Relaxed structures: P6/mmm LaZn5(0001) on F-43m ZnS(110)

4 cells of LaZn5(0001) on 5 of ZnS(110), with [11-20] along [001]; the film is strained by +1.3% and −0.7% in the plane and −0.2% along its normal. The learned potential PET-MAD placed the film on the substrate, for up to three pairs of terminations. DFT then relaxed up to 6 Å on each side of the interface, with the rest of the substrate held and the rest of the film rigid, and the same atoms of each slab alone.

The interface (12 La, 50 S and 110 Zn atoms), relaxed in r2SCAN+rVV10:
172
Lattice="0 5.3705 0 -18.9875 0 0 0 0 43.2" pbc="T T F"
S -15.192 4.121 6.641
S -11.394 4.121 6.641
S -7.597 4.121 6.641
S -3.799 4.121 6.641
S -0.002 4.121 6.641
Zn -17.092 3.067 7.206
Zn -13.294 3.067 7.206
Zn -9.497 3.067 7.206
Zn -5.699 3.067 7.206
Zn -1.902 3.067 7.206
Zn -15.188 5.366 8.581
Zn -11.391 5.366 8.581
Zn -7.593 5.366 8.581
Zn -3.796 5.366 8.581
Zn 0.002 5.366 8.581
S -17.088 1.343 8.683
S -13.29 1.343 8.683
S -9.493 1.343 8.683
S -5.695 1.343 8.683
S -1.898 1.343 8.683
S -15.189 4.047 10.54
S -11.391 4.047 10.54
S -7.594 4.047 10.54
S -3.796 4.047 10.54
S 0.001 4.047 10.54
Zn -17.087 2.696 10.589
Zn -13.29 2.696 10.589
Zn -9.493 2.696 10.589
Zn -5.695 2.696 10.589
Zn -1.898 2.696 10.589
Zn -15.19 0 12.46
Zn -11.393 0 12.46
Zn -7.595 0 12.46
Zn -3.797 0 12.46
Zn 0 0 12.46
S -17.089 1.343 12.46
S -13.291 1.343 12.46
S -9.494 1.343 12.46
S -5.696 1.343 12.46
S -1.899 1.343 12.46
Zn -17.089 2.685 14.358
Zn -13.291 2.685 14.358
Zn -9.494 2.685 14.358
Zn -5.696 2.685 14.358
Zn -1.899 2.685 14.358
S -15.19 4.028 14.358
S -11.393 4.028 14.358
S -7.595 4.028 14.358
S -3.797 4.028 14.358
S 0 4.028 14.358
Zn -15.19 0 16.257
Zn -11.393 0 16.257
Zn -7.595 0 16.257
Zn -3.797 0 16.257
Zn 0 0 16.257
S -17.089 1.343 16.257
S -13.291 1.343 16.257
S -9.494 1.343 16.257
S -5.696 1.343 16.257
S -1.899 1.343 16.257
Zn -17.089 2.685 18.156
Zn -13.291 2.685 18.156
Zn -9.494 2.685 18.156
Zn -5.696 2.685 18.156
Zn -1.899 2.685 18.156
S -15.19 4.028 18.156
S -11.393 4.028 18.156
S -7.595 4.028 18.156
S -3.797 4.028 18.156
S 0 4.028 18.156
Zn -11.39 0.042 20.025
Zn -3.8 0.046 20.02
S -13.326 1.303 19.991
S -9.466 1.333 20.032
S -5.722 1.337 20.039
S -1.864 1.303 19.989
S -17.088 1.344 20.141
Zn -18.951 5.326 20.099
Zn -15.225 5.323 20.104
Zn -7.592 5.345 20.07
Zn -13.279 2.682 21.837
Zn -1.911 2.679 21.834
S -11.37 3.996 21.841
S -3.815 4 21.836
Zn -9.485 2.695 21.893
Zn -5.693 2.688 21.909
S -18.964 3.97 22.021
S -15.219 3.968 22.031
S -7.587 4.075 22.056
Zn -17.094 2.552 22.157
S -13.068 1.225 23.578
S -2.126 1.24 23.589
S -9.538 1.46 23.833
Zn -7.561 0.193 23.895
S -5.631 1.515 23.886
Zn -3.96 4.943 23.918
Zn -11.22 4.971 23.914
Zn -14.642 5.001 24.044
Zn -0.57 5 24.029
S -17.14 1.441 24.332
La -7.661 2.92 25.48
La -17.144 4.044 26
Zn -18.9 1.389 26.142
Zn -15.425 1.384 26.153
La -12.283 1.415 26.229
La -3.092 1.47 26.189
Zn -14.04 4.025 26.198
Zn -10.852 4.083 26.209
Zn -4.497 4.127 26.209
Zn -1.261 4.06 26.182
Zn -6.467 0.248 26.429
Zn -8.939 0.29 26.416
Zn -9.971 2.68 28.1
Zn -5.369 2.716 28.107
Zn -17.165 1.347 28.197
Zn -14.805 2.708 28.236
Zn -0.55 2.714 28.223
Zn -2.878 4.064 28.243
Zn -14.834 0.001 28.259
Zn -0.514 0.017 28.252
Zn -7.662 1.512 28.338
Zn -12.46 4.032 28.258
Zn -10.261 0.052 28.412
Zn -5.087 0.094 28.395
Zn -18.744 1.362 30.302
Zn -15.592 1.357 30.305
Zn -9.293 1.434 30.322
Zn -6.047 1.437 30.331
Zn -10.807 3.945 30.331
La -17.172 4.043 30.344
Zn -14.034 4.018 30.34
Zn -4.531 3.969 30.322
Zn -1.32 4.031 30.335
La -7.666 4.115 30.319
La -12.457 1.32 30.397
La -2.888 1.335 30.392
Zn -14.791 0.013 32.423
Zn -10.047 0.012 32.424
Zn -5.297 0.013 32.423
Zn -0.553 0.012 32.424
Zn -17.166 1.352 32.432
Zn -7.673 1.352 32.432
Zn -14.794 2.697 32.424
Zn -10.044 2.698 32.423
Zn -5.3 2.697 32.424
Zn -0.55 2.698 32.423
Zn -12.42 4.037 32.432
Zn -2.926 4.037 32.432
Zn -18.773 1.356 34.465
Zn -15.561 1.352 34.468
La -12.418 1.355 34.544
Zn -9.279 1.356 34.465
Zn -6.067 1.352 34.468
La -2.924 1.355 34.544
La -17.165 4.04 34.544
Zn -14.026 4.041 34.465
Zn -10.814 4.038 34.468
La -7.671 4.04 34.544
Zn -4.532 4.041 34.465
Zn -1.32 4.038 34.468
Zn -14.791 0.01 36.631
Zn -10.047 0.008 36.629
Zn -5.298 0.01 36.631
Zn -0.553 0.008 36.629
Zn -17.17 1.358 36.606
Zn -7.676 1.358 36.606
Zn -14.794 2.693 36.629
Zn -10.044 2.696 36.631
Zn -5.3 2.693 36.629
Zn -0.551 2.696 36.631
Zn -12.423 4.044 36.606
Zn -2.929 4.044 36.606

The strained slab of P6/mmm LaZn5(0001) alone (12 La and 60 Zn atoms), relaxed in r2SCAN+rVV10:
72
Lattice="0 5.3705 0 -18.9875 0 0 0 0 24" pbc="T T F"
Zn -18.772 1.334 6.717
Zn -15.555 1.335 6.716
Zn -9.279 1.334 6.717
Zn -6.061 1.335 6.716
Zn -14.025 4.019 6.717
Zn -10.808 4.02 6.716
Zn -4.532 4.019 6.717
Zn -1.315 4.02 6.716
La -12.417 1.334 6.773
La -2.923 1.334 6.773
La -17.164 4.019 6.773
La -7.67 4.019 6.773
Zn -17.164 1.334 8.841
Zn -7.67 1.334 8.841
Zn -14.791 2.677 8.843
Zn -10.044 2.677 8.842
Zn -5.298 2.677 8.843
Zn -0.55 2.677 8.842
Zn -12.417 4.019 8.841
Zn -2.923 4.019 8.841
Zn -14.791 5.362 8.842
Zn -10.044 5.362 8.843
Zn -5.297 5.362 8.842
Zn -0.551 5.362 8.843
Zn -18.768 1.333 10.929
Zn -15.561 1.333 10.929
La -12.418 1.333 10.935
Zn -9.274 1.333 10.929
Zn -6.067 1.333 10.929
La -2.924 1.333 10.935
La -17.165 4.018 10.935
Zn -14.021 4.019 10.929
Zn -10.814 4.019 10.929
La -7.671 4.018 10.935
Zn -4.527 4.019 10.929
Zn -1.32 4.019 10.929
Zn -17.165 1.331 13.025
Zn -7.671 1.331 13.025
Zn -14.792 2.676 13.017
Zn -10.042 2.677 13.016
Zn -5.299 2.676 13.017
Zn -0.549 2.677 13.016
Zn -12.418 4.016 13.025
Zn -2.924 4.016 13.025
Zn -14.789 5.362 13.016
Zn -10.045 5.361 13.017
Zn -5.295 5.362 13.016
Zn -0.552 5.361 13.017
Zn -18.771 1.335 15.058
Zn -15.559 1.331 15.061
La -12.416 1.334 15.137
Zn -9.277 1.335 15.058
Zn -6.066 1.331 15.061
La -2.922 1.334 15.137
La -17.163 4.019 15.137
Zn -14.024 4.02 15.058
Zn -10.812 4.017 15.061
La -7.669 4.019 15.137
Zn -4.53 4.02 15.058
Zn -1.319 4.017 15.061
Zn -17.168 1.337 17.198
Zn -7.675 1.337 17.198
Zn -14.792 2.672 17.222
Zn -10.043 2.675 17.224
Zn -5.298 2.672 17.222
Zn -0.549 2.675 17.224
Zn -12.421 4.023 17.198
Zn -2.928 4.023 17.198
Zn -14.79 5.36 17.224
Zn -10.045 5.357 17.222
Zn -5.296 5.36 17.224
Zn -0.551 5.357 17.222

The interface (12 La, 50 S and 110 Zn atoms), relaxed in r2SCAN+rVV10:
172
Lattice="0 5.3705 0 -18.9875 0 0 0 0 43.2" pbc="T T F"
S -15.192 4.121 6.793
S -11.394 4.121 6.793
S -7.597 4.121 6.793
S -3.799 4.121 6.793
S -0.002 4.121 6.793
Zn -17.092 3.067 7.358
Zn -13.294 3.067 7.358
Zn -9.497 3.067 7.358
Zn -5.699 3.067 7.358
Zn -1.902 3.067 7.358
Zn -15.188 5.366 8.733
Zn -11.391 5.366 8.733
Zn -7.593 5.366 8.733
Zn -3.796 5.366 8.733
Zn 0.002 5.366 8.733
S -17.088 1.343 8.834
S -13.29 1.343 8.834
S -9.493 1.343 8.834
S -5.695 1.343 8.834
S -1.898 1.343 8.834
Zn -17.087 2.696 10.741
Zn -13.29 2.696 10.741
Zn -9.493 2.696 10.741
Zn -5.695 2.696 10.741
Zn -1.898 2.696 10.741
S -15.189 4.047 10.691
S -11.391 4.047 10.691
S -7.594 4.047 10.691
S -3.796 4.047 10.691
S 0.001 4.047 10.691
Zn -15.19 0 12.611
Zn -11.393 0 12.611
Zn -7.595 0 12.611
Zn -3.797 0 12.611
Zn 0 0 12.611
S -17.089 1.343 12.611
S -13.291 1.343 12.611
S -9.494 1.343 12.611
S -5.696 1.343 12.611
S -1.899 1.343 12.611
Zn -17.089 2.685 14.51
Zn -13.291 2.685 14.51
Zn -9.494 2.685 14.51
Zn -5.696 2.685 14.51
Zn -1.899 2.685 14.51
S -15.19 4.028 14.51
S -11.393 4.028 14.51
S -7.595 4.028 14.51
S -3.797 4.028 14.51
S 0 4.028 14.51
Zn -15.19 0 16.409
Zn -11.393 0 16.409
Zn -7.595 0 16.409
Zn -3.797 0 16.409
Zn 0 0 16.409
S -17.089 1.343 16.409
S -13.291 1.343 16.409
S -9.494 1.343 16.409
S -5.696 1.343 16.409
S -1.899 1.343 16.409
Zn -17.089 2.685 18.308
Zn -13.291 2.685 18.308
Zn -9.494 2.685 18.308
Zn -5.696 2.685 18.308
Zn -1.899 2.685 18.308
S -15.19 4.028 18.308
S -11.393 4.028 18.308
S -7.595 4.028 18.308
S -3.797 4.028 18.308
S 0 4.028 18.308
Zn -18.98 0.011 20.187
Zn -11.396 0.021 20.193
Zn -7.582 0.002 20.213
Zn -3.812 0.011 20.189
S -13.31 1.337 20.18
S -9.482 1.338 20.179
S -1.902 1.328 20.201
S -17.096 1.353 20.231
S -5.694 1.357 20.236
Zn -15.208 5.369 20.213
Zn -13.368 2.74 22.035
Zn -9.43 2.744 22.031
S -18.978 3.986 22.049
S -11.401 3.965 22.029
Zn -1.9 2.657 22.099
S -3.814 3.986 22.053
S -15.246 4.073 22.135
S -7.555 4.08 22.136
Zn -17.063 2.653 22.163
Zn -5.737 2.66 22.17
S -13.374 1.247 23.787
S -9.441 1.258 23.79
Zn -11.401 5.328 23.862
S -1.892 1.363 24.046
Zn -3.679 5.101 24.02
Zn -0.095 5.111 24.013
S -16.961 1.52 24.219
S -5.88 1.536 24.23
Zn -15.244 5.196 24.246
Zn -7.584 5.197 24.253
Zn -16.186 3.256 25.787
Zn -6.691 3.255 25.794
Zn -18.759 1.542 25.962
Zn -4.149 1.516 25.983
Zn -13.21 1.728 26.026
Zn -9.66 1.727 26.028
Zn -1.936 4.941 26.044
Zn -4.28 4.119 26.142
Zn -13.763 4.206 26.111
Zn -9.116 4.215 26.1
Zn -18.587 4.117 26.151
Zn -11.437 5.241 26.325
La -16.18 0.098 28.042
La -6.7 0.098 28.048
Zn -14.596 2.747 28.045
Zn -8.284 2.748 28.04
Zn -3.547 0.105 28.141
Zn -0.342 0.109 28.136
Zn -17.76 2.818 28.063
Zn -5.112 2.822 28.06
Zn -13.081 0.192 28.186
Zn -9.796 0.192 28.189
La -1.943 2.763 28.238
La -11.439 2.871 28.343
Zn -1.945 0.116 30.21
Zn -11.44 0.172 30.245
Zn -18.532 1.467 30.18
Zn -13.871 1.487 30.212
Zn -9.008 1.488 30.213
Zn -4.346 1.467 30.18
Zn -16.197 2.826 30.172
Zn -6.682 2.825 30.172
Zn -18.53 4.16 30.209
Zn -13.878 4.177 30.199
Zn -9.001 4.176 30.199
Zn -4.351 4.16 30.211
La -16.186 0.145 32.287
Zn -13.034 0.144 32.301
Zn -9.844 0.14 32.3
La -6.692 0.145 32.287
Zn -3.541 0.144 32.301
Zn -0.35 0.14 32.3
Zn -17.781 2.83 32.301
Zn -14.591 2.825 32.3
La -11.439 2.83 32.287
Zn -8.287 2.83 32.301
Zn -5.097 2.825 32.3
La -1.945 2.83 32.287
Zn -11.438 0.142 34.394
Zn -1.944 0.142 34.394
Zn -18.563 1.49 34.381
Zn -13.815 1.488 34.384
Zn -9.069 1.49 34.381
Zn -4.321 1.488 34.384
Zn -16.184 2.828 34.394
Zn -6.691 2.828 34.394
Zn -18.562 4.174 34.384
Zn -13.816 4.176 34.381
Zn -9.068 4.174 34.384
Zn -4.323 4.176 34.381
La -16.183 0.146 36.443
La -6.69 0.146 36.443
La -11.437 2.831 36.443
La -1.943 2.831 36.443
Zn -13.044 0.144 36.468
Zn -9.827 0.148 36.472
Zn -3.55 0.144 36.468
Zn -0.333 0.148 36.472
Zn -17.791 2.83 36.468
Zn -14.573 2.833 36.472
Zn -8.297 2.83 36.468
Zn -5.08 2.833 36.472

The strained slab of P6/mmm LaZn5(0001) alone (12 La and 60 Zn atoms), relaxed in r2SCAN+rVV10:
72
Lattice="0 5.3705 0 -18.9875 0 0 0 0 24" pbc="T T F"
Zn -18.566 1.48 6.706
Zn -13.818 1.478 6.706
Zn -9.072 1.48 6.706
Zn -4.324 1.478 6.706
Zn -18.565 4.163 6.706
Zn -13.819 4.165 6.706
Zn -9.071 4.163 6.706
Zn -4.325 4.165 6.706
Zn -11.445 0.136 6.754
Zn -1.951 0.136 6.754
Zn -16.192 2.822 6.754
Zn -6.698 2.822 6.754
La -16.192 0.135 8.763
La -6.698 0.135 8.763
La -11.445 2.821 8.763
La -1.951 2.821 8.763
Zn -13.051 0.135 8.899
Zn -9.838 0.136 8.898
Zn -3.558 0.135 8.899
Zn -0.344 0.136 8.898
Zn -17.798 2.821 8.899
Zn -14.585 2.821 8.898
Zn -8.305 2.821 8.899
Zn -5.091 2.821 8.898
Zn -11.445 0.136 10.96
Zn -1.951 0.136 10.96
Zn -18.565 1.478 10.966
Zn -13.818 1.478 10.965
Zn -9.071 1.478 10.966
Zn -4.324 1.478 10.965
Zn -16.191 2.821 10.96
Zn -6.698 2.821 10.96
Zn -18.564 4.163 10.965
Zn -13.818 4.163 10.966
Zn -9.071 4.163 10.965
Zn -4.324 4.163 10.966
La -16.191 0.137 13.04
La -6.697 0.137 13.04
La -11.444 2.822 13.04
La -1.951 2.822 13.04
Zn -13.04 0.136 13.054
Zn -9.849 0.132 13.053
Zn -3.546 0.136 13.054
Zn -0.356 0.132 13.053
Zn -17.787 2.821 13.054
Zn -14.596 2.817 13.053
Zn -8.293 2.821 13.054
Zn -5.103 2.817 13.053
Zn -11.443 0.134 15.146
Zn -1.949 0.134 15.146
Zn -18.569 1.482 15.134
Zn -13.82 1.48 15.137
Zn -9.075 1.482 15.134
Zn -4.327 1.48 15.137
Zn -16.19 2.819 15.146
Zn -6.696 2.819 15.146
Zn -18.567 4.165 15.137
Zn -13.822 4.167 15.134
Zn -9.074 4.165 15.137
Zn -4.328 4.167 15.134
La -16.189 0.137 17.196
Zn -13.049 0.136 17.221
Zn -9.832 0.14 17.225
La -6.695 0.137 17.196
Zn -3.555 0.136 17.221
Zn -0.338 0.14 17.225
Zn -17.796 2.821 17.221
Zn -14.579 2.825 17.225
La -11.442 2.823 17.196
Zn -8.302 2.821 17.221
Zn -5.085 2.825 17.225
La -1.948 2.823 17.196
